Relaxed point defects in TaVC (P3m1)

Each is one defect in a periodic cell, named by the atoms that it adds and removes. Nearby atoms may have rearranged, and its site needn't be the most stable one. Unless it was free, the lattice is the bulk crystal's, which may come from another functional.

One interstitial He atom (C18HeTa18V18), relaxed in r2SCAN with the lattice free:
55
Lattice="-4.5256 -7.8385 0 0 15.677 0 0 26.1283 -9.4732" pbc="T T T"
Ta -3.021 20.9 -9.451
Ta -1.508 23.52 -9.451
Ta -3.013 26.126 -9.451
Ta -1.505 28.739 -9.451
Ta -3.017 31.358 -9.451
Ta -1.512 33.965 -9.451
Ta 0 31.354 -9.448
Ta 0 36.58 -9.444
He 0 26.128 -7.734
V -2.921 17.363 -7.054
V -1.509 20.032 -7.09
V -3.006 22.638 -7.107
V 0 22.645 -7.09
V -1.604 25.202 -7.054
V -3.017 27.87 -7.09
V 0 27.981 -7.054
V -1.52 30.476 -7.107
V 0 33.109 -7.107
C -3.018 13.934 -6.01
C -1.487 16.536 -5.999
C -3.016 19.161 -6.014
C 0 19.162 -6.01
C -1.508 21.773 -6.01
C -3.038 24.374 -5.999
C 0 24.385 -6.014
C -1.51 27 -6.014
C 0 29.637 -5.999
Ta -3.018 10.457 -4.708
Ta -1.514 13.062 -4.708
Ta -3.022 15.673 -4.708
Ta 0 15.677 -4.725
Ta -1.508 18.296 -4.708
Ta -3.011 20.9 -4.708
Ta 0 20.903 -4.709
Ta -1.504 23.512 -4.708
Ta 0 26.128 -4.722
V -3.024 1.746 -2.364
V -1.509 4.354 -2.357
V -2.997 6.956 -2.384
V 0 6.968 -2.357
V -1.502 9.584 -2.364
V -3.017 12.193 -2.357
V 0 12.186 -2.364
V -1.529 14.794 -2.384
V 0 17.442 -2.384
C -3.017 3.484 -1.275
C -1.505 6.095 -1.28
C -3.006 8.716 -1.325
C 0 8.709 -1.275
C -1.509 11.322 -1.275
C -3.021 13.933 -1.28
C 0 13.922 -1.325
C -1.52 16.555 -1.325
C 0 19.165 -1.28
Ta 0 15.677 -0.131
